Relaxed surfaces of MgCd2ZnTe4 (I-4)

Miller indices refer to the conventional cell with roughly a = 6.5 Å, c = 12.9 Å. A slab's termination, or an adsorbate's site, needn't be the most stable one. Unless it was free, the lattice is the bulk crystal's, which may come from another functional.

A (110) slab (6 Cd, 3 Mg, 12 Te and 3 Zn atoms), relaxed in r2SCAN+rVV10 with the first 8 atoms held:
24
Lattice="7.8189 0 0 -2.6023 7.3731 0 0 0 25.8099" pbc="T T F"
Te 5.272 4.602 11.706
Mg 0 0 11.818
Cd 2.608 3.687 11.818
Te 2.632 0.87 11.93
Te 6.411 0.859 14.048
Zn 3.909 0 14.076
Cd -1.301 3.687 14.076
Te 1.33 4.729 14.104
Te 2.773 0.841 7.006
Te 5.398 4.462 7.206
Mg 2.959 3.421 7.832
Cd -2.211 7.133 7.859
Cd 3.846 0.045 9.477
Zn 6.465 3.721 9.476
Te 6.504 1.056 9.616
Te 1.175 4.574 9.553
Te 2.607 0.951 16.164
Cd 7.752 0.059 16.435
Mg 2.548 3.721 16.434
Te 5.202 4.591 16.414
Zn -0.939 3.438 18.009
Cd 1.677 7.12 18.026
Te 6.624 1 18.828
Te 1.292 4.48 18.784

A (110) slab (12 Cd, 6 Mg, 24 Te and 6 Zn atoms), relaxed in r2SCAN+rVV10:
48
Lattice="9.0319 0 0 0 12.7658 0 0 0 27.9278" pbc="T T F"
Te 6.527 4.304 6.897
Te 2.23 10.805 6.897
Cd 7.71 6.311 8.073
Mg 2.17 0.255 8.259
Te 4.482 7.86 9.098
Zn 2.683 9.778 9.128
Zn 6.566 3.302 9.214
Te 8.979 1.683 9.263
Te 4.427 1.575 9.42
Te 0.099 8.104 9.494
Cd 6.642 9.275 9.98
Cd 2.184 3.021 10.21
Te 6.757 4.63 11.536
Cd 4.639 6.536 11.54
Te 2.303 11.011 11.526
Cd 0.146 0.082 11.574
Mg 4.405 0.054 11.746
Mg 8.875 6.446 11.714
Te 6.769 11.335 11.802
Te 2.238 5.052 12.001
Te 0.185 1.687 13.937
Te 4.702 8.087 13.928
Zn 6.782 9.735 13.903
Te 4.33 1.704 13.999
Cd 6.774 3.137 13.969
Zn 2.25 3.352 14.025
Te 8.847 8.07 13.99
Cd 2.258 9.52 13.959
Te 6.794 11.435 15.926
Te 2.263 4.952 16.125
Mg 0.157 0.063 16.213
Mg 4.627 6.436 16.182
Cd 4.393 0.154 16.388
Te 6.729 4.628 16.402
Cd 8.886 6.465 16.354
Te 2.275 11.013 16.391
Cd 6.848 9.404 17.718
Cd 2.39 2.892 17.948
Te 8.933 1.721 18.433
Te 4.605 7.958 18.508
Te 0.053 8.066 18.665
Zn 2.466 9.685 18.714
Te 4.55 1.477 18.829
Zn 6.349 3.395 18.8
Mg 6.862 6.638 19.669
Cd 1.322 12.694 19.855
Te 6.802 4.422 21.031
Te 2.505 10.687 21.031

A (102) slab (10 Cd, 5 Mg, 20 Te and 5 Zn atoms), relaxed in r2SCAN+rVV10 with the first 8 atoms held:
40
Lattice="6.3865 0 0 0 18.0586 0 0 0 23.5921" pbc="T T F"
Te 1.656 6.802 11.705
Cd 0 4.51 11.81
Mg 0 9.024 11.81
Te 1.498 11.359 11.803
Zn 0 13.539 11.81
Te 1.537 15.691 11.845
Cd 0 18.054 11.81
Te 1.696 2.245 11.887
Te 1.734 11.323 6.994
Te 1.663 2.131 7.133
Te 1.676 15.914 7.07
Te 1.885 6.754 7.178
Mg 0.443 13.59 7.786
Cd 0.454 4.498 7.884
Cd 0.455 9.025 7.857
Zn 0.467 18.038 7.878
Cd 3.106 11.292 9.442
Te 4.823 0.017 9.476
Mg 3.148 2.243 9.466
Zn 3.144 6.773 9.472
Cd 3.13 15.791 9.471
Te 4.655 4.585 9.576
Te 4.688 8.939 9.608
Te 4.84 13.531 9.653
Te 4.791 13.559 13.929
Te 4.647 0.073 14.039
Zn 3.136 2.264 14.147
Te 4.705 4.415 14.083
Te 4.855 9.01 14.113
Cd 3.12 6.763 14.163
Cd 3.128 11.268 14.156
Mg 3.133 15.79 14.169
Cd 0.455 0.005 15.738
Mg 0.438 4.522 15.801
Zn 0.457 9.026 15.761
Cd 0.463 13.478 15.774
Te 1.865 2.285 16.432
Te 1.625 6.866 16.535
Te 1.69 11.137 16.569
Te 1.763 15.776 16.573

A (103) slab (12 Cd, 6 Mg, 24 Te and 6 Zn atoms), relaxed in r2SCAN+rVV10 with the first 18 atoms held:
48
Lattice="11.9461 0 0 3.4143 12.3082 0 0 0 25.0036" pbc="T T F"
Cd 9.383 4.025 10.731
Cd 11.091 10.179 10.731
Te 11.126 1.823 11.077
Te 12.834 7.977 11.077
Mg 1.703 2.841 11.617
Mg 3.41 8.995 11.617
Te 3.51 0.786 12.068
Te 5.218 6.94 12.068
Zn 5.969 1.658 12.502
Zn 7.676 7.812 12.502
Te 9.292 5.769 12.958
Te 10.999 11.923 12.958
Cd 10.235 0.475 13.387
Cd 11.942 6.629 13.387
Te 1.655 4.409 13.904
Te 3.362 10.563 13.904
Cd 4.262 5.445 14.272
Cd 5.969 11.6 14.272
Te 6.009 6.45 7.178
Te 4.375 0.172 7.442
Cd 3.401 2.457 8.309
Te 10.249 5.189 8.28
Mg 8.247 7.087 8.433
Te 12.093 11.378 8.375
Mg 6.737 0.916 8.67
Te 4.145 10.268 9.256
Zn 12.267 6.084 9.436
Te 2.53 4.611 9.611
Cd 5.336 5.585 9.616
Zn 14.282 12.029 9.551
Cd 6.672 11.263 9.85
Te 8.49 9.113 10.339
Te 6.699 3.052 10.373
Te 6.071 3.235 14.626
Te 7.693 9.387 14.63
Mg 10.312 10.231 15.151
Mg 8.53 4.563 15.355
Te 10.435 2.413 15.476
Zn 2.5 8.653 15.469
Zn 1.138 2.553 15.578
Te 11.972 8.127 15.757
Cd 5.018 1.352 16.342
Cd 6.771 7.414 16.478
Te 4.037 6.976 16.622
Te 2.371 0.722 16.755
Cd 8.671 0.897 16.768
Te 10.056 11.745 17.58
Te 8.516 5.785 17.694

A (001) slab (4 Cd, 2 Mg, 8 Te and 2 Zn atoms), relaxed in r2SCAN+rVV10 with the first 6 atoms held:
16
Lattice="6.3865 0 0 0 6.3865 0 0 0 27.1458" pbc="T T F"
Te 1.696 1.537 11.927
Te 4.691 4.849 11.927
Cd 0 0 13.573
Mg 3.193 3.193 13.573
Te 4.849 1.696 15.219
Te 1.537 4.691 15.219
Te 4.587 1.629 8.731
Te 1.799 4.757 8.731
Mg 0 0 9.825
Zn 3.193 0 10.238
Cd 0 3.193 10.224
Cd 3.193 0 16.792
Zn 0 3.193 16.803
Te 1.257 1.425 18.39
Te 5.13 4.961 18.39
Cd 3.193 3.193 18.505

A (110) slab (10 Cd, 5 Mg, 20 Te and 5 Zn atoms), relaxed in r2SCAN+rVV10 with the first 16 atoms held:
40
Lattice="7.8189 0 0 -2.6023 7.3731 0 0 0 34.8417" pbc="T T F"
Te 6.411 0.859 14.048
Zn 3.909 0 14.076
Cd -1.301 3.687 14.076
Te 1.33 4.729 14.104
Te 2.664 0.916 16.222
Cd 0 0 16.334
Mg 2.608 3.687 16.334
Te 5.24 4.557 16.446
Cd 3.909 0 18.592
Te 6.54 1.042 18.62
Zn -1.301 3.687 18.592
Te 1.2 4.546 18.564
Te 5.272 4.602 20.738
Mg 0 0 20.85
Cd 2.608 3.687 20.85
Te 2.632 0.87 20.962
Te 2.801 0.822 6.995
Te 5.428 4.441 7.19
Mg 2.995 3.397 7.833
Cd -2.176 7.108 7.863
Zn 6.506 3.69 9.449
Cd 3.888 0.019 9.455
Te 6.541 1.03 9.619
Te 1.21 4.552 9.551
Te 5.301 4.579 11.673
Cd 2.626 3.684 11.842
Mg -2.587 7.356 11.848
Te 2.656 0.858 11.9
Te 6.437 0.84 23.121
Cd -1.279 3.674 23.076
Zn 1.326 7.36 23.073
Te 1.361 4.71 23.176
Te 2.638 0.93 25.189
Te 5.237 4.567 25.438
Cd 7.794 0.03 25.504
Mg 2.588 3.692 25.499
Zn -0.91 3.416 27.042
Cd 1.709 7.1 27.051
Te 1.312 4.467 27.831
Te 6.646 0.984 27.878

A (102) slab (16 Cd, 8 Mg, 32 Te and 8 Zn atoms), relaxed in r2SCAN+rVV10 with the first 19 atoms held:
64
Lattice="6.3865 0 0 0 18.0586 0 0 0 30.3641" pbc="T T F"
Te 1.537 15.691 11.845
Te 1.696 2.245 11.887
Te 4.849 13.572 13.962
Te 4.691 0.071 14.061
Zn 3.193 2.251 14.067
Te 4.73 4.403 14.102
Cd 3.193 6.766 14.067
Te 4.889 9.016 14.145
Cd 3.193 11.28 14.067
Mg 3.193 15.795 14.067
Te 1.656 2.284 16.219
Mg 0 4.507 16.325
Te 1.498 6.842 16.318
Zn 0 9.022 16.325
Cd 0 13.536 16.325
Cd 0 18.051 16.325
Te 1.537 11.174 16.359
Te 1.696 15.787 16.402
Te 4.849 9.055 18.477
Te 1.722 11.328 6.98
Te 1.666 2.13 7.147
Te 1.669 15.919 7.082
Te 1.883 6.751 7.168
Mg 0.445 13.592 7.805
Cd 0.461 4.496 7.904
Cd 0.468 9.026 7.869
Zn 0.468 18.043 7.903
Zn 3.162 6.771 9.446
Cd 3.123 11.293 9.406
Te 4.828 0.02 9.506
Mg 3.155 2.246 9.475
Cd 3.13 15.8 9.475
Te 4.667 4.585 9.602
Te 4.7 8.94 9.619
Te 4.84 13.537 9.671
Te 1.679 6.815 11.674
Cd 0.015 4.526 11.843
Mg 0.003 9.033 11.83
Te 1.524 11.361 11.769
Zn 0.001 13.527 11.827
Cd 0.006 18.054 11.844
Cd 3.206 6.75 18.549
Mg 3.209 11.294 18.546
Cd 3.203 2.237 18.56
Te 4.713 13.625 18.602
Zn 3.201 15.804 18.562
Te 4.912 4.49 18.69
Te 4.766 17.945 18.657
Te 1.612 15.815 20.69
Te 1.474 2.332 20.8
Te 1.526 6.675 20.829
Zn 6.351 4.525 20.944
Cd 6.322 9.021 20.925
Te 1.676 11.263 20.853
Cd 6.343 13.521 20.949
Mg 6.355 18.05 20.979
Cd 3.664 2.265 22.503
Zn 3.659 11.282 22.51
Cd 3.671 15.734 22.532
Mg 3.644 6.779 22.55
Te 5.064 4.546 23.216
Te 4.824 9.124 23.292
Te 4.881 13.39 23.344
Te 4.955 18.032 23.361
